Relaxed crystal structures

Ba2BiCoO5 (P-1), relaxed in r2SCAN+U:
{"group": "P-1", "cell": {"a": 6.217, "b": 7.354, "c": 7.47, "alpha": 116.02, "beta": 90.96, "gamma": 91.05}, "sites": [["Ba", "2i", 0.2054, 0.8025, 0.6167], ["Ba", "2i", 0.2456, 0.3675, 0.0861], ["Bi", "2i", 0.2512, 0.8978, 0.1516], ["Co", "2i", 0.2675, 0.3573, 0.6561], ["O", "1a", 0, 0, 0], ["O", "1d", 0.5, 0, 0], ["O", "2i", 0.0336, 0.2191, 0.7159], ["O", "2i", 0.2045, 0.3794, 0.434], ["O", "2i", 0.2299, 0.6221, 0.8891], ["O", "2i", 0.4797, 0.7259, 0.2878]]}

Ba2BiCoO5 (Pbcm), relaxed in r2SCAN+U:
{"group": "Pbcm", "cell": {"a": 7.081, "b": 7.131, "c": 11.599}, "sites": [["Ba", "4c", 0.2423, 0.25, 0], ["Ba", "4d", 0.4106, 0.5855, 0.25], ["Bi", "4d", 0.0825, 0.9928, 0.25], ["Co", "4c", 0.7629, 0.25, 0], ["O", "4d", 0.2413, 0.2437, 0.25], ["O", "8e", 0.0921, 0.6, 0.1063], ["O", "8e", 0.366, 0.6003, 0.5997]]}

Ba2BiCoO5 (P21), relaxed in r2SCAN+U:
{"group": "P2_1", "cell": {"a": 7.401, "b": 6.185, "c": 7.428, "beta": 116.67}, "sites": [["Ba", "2a", 0.6255, 0.2389, 0.8058], ["Ba", "2a", 0.0933, 0.225, 0.3764], ["Bi", "2a", 0.1593, 0.2307, 0.9005], ["Co", "2a", 0.6528, 0.2163, 0.3634], ["O", "2a", -0.017, 0.9759, 1.0025], ["O", "2a", 0.7321, -0.0273, 0.2497], ["O", "2a", 0.4462, 0.1209, 0.4028], ["O", "2a", 0.8945, 0.2, 0.6276], ["O", "2a", 0.6927, 0.4585, 0.2541]]}

Ba2BiCoO5 (P21/c), relaxed in r2SCAN+U:
{"group": "P2_1/c", "cell": {"a": 6.24, "b": 6.093, "c": 16.833, "beta": 110.68}, "sites": [["Ba", "4e", 0.1225, 0.0064, 0.6303], ["Ba", "4e", 0.3636, 0.0092, 0.8678], ["Bi", "2a", 0, 0, 0], ["Bi", "2d", 0.5, 0, 0.5], ["Co", "4e", 0.1954, 0.5033, 0.7482], ["O", "4e", 0.0087, 0.7414, 0.2506], ["O", "4e", 0.2111, 0.2498, 0.4788], ["O", "4e", 0.2151, 0.0046, 0.133], ["O", "4e", 0.2263, 0.7341, 0.4784], ["O", "4e", 0.4502, 0.0109, 0.3553]]}

Ba2BiCoO5 (P21/c), relaxed in r2SCAN+U:
{"group": "P2_1/n", "cell": {"a": 7.779, "b": 6.201, "c": 12.609, "beta": 90.07}, "sites": [["Ba", "4e", 0.9641, 0.2548, 0.3417], ["Ba", "4e", 0.4857, 0.2398, 0.3919], ["Bi", "4e", 0.7779, 0.2591, 0.622], ["Co", "4e", 0.7587, 0.2417, 0.1035], ["O", "4e", 0.7645, 1.0153, 0.7642], ["O", "4e", 0.7487, 0.985, 0.0161], ["O", "4e", 0.6777, 0.1488, 0.2275], ["O", "4e", 0.0101, 0.2842, 0.1184], ["O", "4e", 0.715, 0.4691, 0.0193]]}

Ba2BiCoO5 (Pnma), relaxed in r2SCAN+U:
{"group": "Pnma", "cell": {"a": 10.428, "b": 7.694, "c": 7.879}, "sites": [["Ba", "8d", 0.1835, 0.0071, 0.1233], ["Bi", "4c", 0.0055, 0.25, 0.5504], ["Co", "4c", 0.4133, 0.25, 0.3204], ["O", "4c", 0.0167, 0.25, 1.0013], ["O", "4c", 0.2434, 0.25, 0.3602], ["O", "4c", 0.3165, 0.25, 0.8614], ["O", "8d", 0.0424, 0.5725, 0.6587]]}

Ba2BiCoO5 (Ima2), relaxed in r2SCAN+U:
{"group": "Ima2", "cell": {"a": 11.486, "b": 7.228, "c": 7.293}, "sites": [["Ba", "4a", 0, 0, 0], ["Ba", "4b", 0.25, 0.8178, 0.3204], ["Bi", "4b", 0.25, 0.2039, 0.7296], ["Co", "4a", 0, 0, 0.494], ["O", "4b", 0.25, 0.0338, 0.9709], ["O", "8c", 0.1089, 0.1269, 0.3226], ["O", "8c", 0.092, 0.8361, 0.6045]]}

Ba2BiCoO5 (P1), relaxed in r2SCAN+U:
{"group": "P1", "cell": {"a": 7.589, "b": 6.07, "c": 7.271, "alpha": 89.43, "beta": 115.96, "gamma": 89.52}, "sites": [["Ba", "1a", 0.63, 0.25, 0.81], ["Ba", "1a", 0.3566, 0.7053, 0.1862], ["Ba", "1a", 0.0997, 0.2198, 0.3705], ["Ba", "1a", 0.8906, 0.7089, 0.6244], ["Bi", "1a", 0.1488, 0.2124, 0.8924], ["Bi", "1a", 0.838, 0.7346, 0.101], ["Co", "1a", 0.6514, 0.2382, 0.3231], ["Co", "1a", 0.3306, 0.7213, 0.651], ["O", "1a", 0.0172, -0.0471, 0.9741], ["O", "1a", 0.0013, 0.4412, 0.9971], ["O", "1a", 0.297, 0.01, 0.7597], ["O", "1a", 0.2729, 0.4858, 0.8088], ["O", "1a", 0.3708, 0.1927, 0.2171], ["O", "1a", 0.8773, 0.2168, 0.6054], ["O", "1a", 0.7041, 0.5312, 0.2501], ["O", "1a", 0.7526, 1.0417, 0.1818], ["O", "1a", 0.5488, 0.6424, 0.6063], ["O", "1a", 0.0999, 0.7267, 0.3752]]}

Ba2BiCoO5 (Ama2), relaxed in r2SCAN+U:
{"group": "Ama2", "cell": {"a": 11.563, "b": 10.074, "c": 10.167}, "sites": [["Ba", "4a", 0, 0, 0.0124], ["Ba", "4a", 0, 0, 0.5], ["Ba", "4b", 0.25, 0.2483, 0.5826], ["Ba", "4b", 0.25, 0.9158, 0.7488], ["Bi", "4b", 0.25, 0.7188, 0.4635], ["Bi", "4b", 0.25, 0.0387, 0.2815], ["Co", "8c", 0, 0.7528, 0.2522], ["O", "4b", 0.25, 0.01, -0.0052], ["O", "4b", 0.25, 0.9866, 0.4834], ["O", "8c", 0.1056, 0.903, 0.2384], ["O", "8c", 0.1067, 0.7436, 0.598], ["O", "8c", 0.0942, 0.1126, 0.7336], ["O", "8c", 0.1017, 0.2319, 0.3843]]}

Ba2BiGaO5 (P21), relaxed in r2SCAN+U:
{"group": "P2_1", "cell": {"a": 7.464, "b": 6.156, "c": 7.416, "beta": 116.81}, "sites": [["Ba", "2a", 0.6196, 0.2389, 0.7996], ["Ba", "2a", 0.098, 0.222, 0.3741], ["Bi", "2a", 0.1562, 0.2277, 0.9023], ["Ga", "2a", 0.665, 0.2181, 0.3625], ["O", "2a", -0.015, 0.9771, 0.9968], ["O", "2a", 0.7312, -0.0177, 0.2483], ["O", "2a", 0.4401, 0.1549, 0.3864], ["O", "2a", 0.8874, 0.2175, 0.6271], ["O", "2a", 0.6982, 0.473, 0.2557]]}

Ba2BiGaO5 (Pbcm), relaxed in r2SCAN+U:
{"group": "Pbcm", "cell": {"a": 7.108, "b": 7.146, "c": 11.485}, "sites": [["Ba", "4c", 0.2587, 0.25, 0], ["Ba", "4d", 0.4095, 0.582, 0.25], ["Bi", "4d", 0.0885, 0.9928, 0.25], ["Ga", "4c", 0.7744, 0.25, 0], ["O", "4d", 0.2454, 0.2418, 0.25], ["O", "8e", 0.0865, 0.6021, 0.1037], ["O", "8e", 0.3673, 0.6027, 0.5986]]}

Ba2BiCoO5 (Pma2), relaxed in r2SCAN+U:
{"group": "Pma2", "cell": {"a": 11.599, "b": 7.162, "c": 7.202}, "sites": [["Ba", "2a", 0, 0, 0], ["Ba", "2b", 0, 0.5, 0.5065], ["Ba", "2c", 0.25, 0.1946, 0.3132], ["Ba", "2c", 0.25, 0.8326, 0.6864], ["Bi", "2c", 0.25, 0.7243, 0.2019], ["Bi", "2c", 0.25, 0.3334, 0.7821], ["Co", "2a", 0, 0, 0.5064], ["Co", "2b", 0, 0.5, 0.0069], ["O", "2c", 0.25, 0.9564, 0.0293], ["O", "2c", 0.25, 0.4863, 0.536], ["O", "4d", 0.1181, 0.8559, 0.3653], ["O", "4d", 0.1091, 0.1564, 0.6567], ["O", "4d", 0.0712, 0.3332, 0.15], ["O", "4d", 0.1048, 0.6093, 0.8577]]}

Ba2BiCoO5 (Pna21), relaxed in r2SCAN+U:
{"group": "Pna2_1", "cell": {"a": 10.228, "b": 7.05, "c": 8.611}, "sites": [["Ba", "4a", 0.0324, 0.1124, 0], ["Ba", "4a", 0.1687, 0.5773, 0.2234], ["Bi", "4a", 0.1944, 0.5749, 0.8182], ["Co", "4a", 0.099, 0.3018, 0.5037], ["O", "4a", 0.0058, 0.4942, 0.9678], ["O", "4a", 0.0731, 0.1842, 0.6841], ["O", "4a", 0.0985, 0.185, 0.3009], ["O", "4a", 0.2102, 0.8129, 0.9798], ["O", "4a", 0.2309, 0.8586, 0.4535]]}

Ba2BiGaO5 (P21), relaxed in r2SCAN+U:
{"group": "P2_1", "cell": {"a": 7.468, "b": 6.175, "c": 13.211, "beta": 93.54}, "sites": [["Ba", "2a", 0.0874, 0.0052, 0.1846], ["Ba", "2a", 0.2187, 0.4852, 0.6001], ["Ba", "2a", 0.2821, 0.9843, 0.9008], ["Ba", "2a", 0.4144, 0.5, 0.3155], ["Bi", "2a", 0.2046, 0.4937, 0.0497], ["Bi", "2a", 0.2941, 0.9977, 0.4493], ["Ga", "2a", 0.0136, 0.0101, 0.6804], ["Ga", "2a", 0.4862, 0.5021, 0.8202], ["O", "2a", 0.0081, 0.2575, 0.987], ["O", "2a", 0.0704, 0.2761, 0.3925], ["O", "2a", 0.0759, 0.4621, 0.1883], ["O", "2a", 0.1091, 0.7614, 0.3598], ["O", "2a", 0.2498, 0.5678, 0.8085], ["O", "2a", 0.2503, 0.072, 0.6936], ["O", "2a", 0.3915, 0.215, 0.1039], ["O", "2a", 0.425, 0.0438, 0.3119], ["O", "2a", 0.4267, 0.7359, 0.1406], ["O", "2a", 0.4843, 0.7403, 0.492]]}
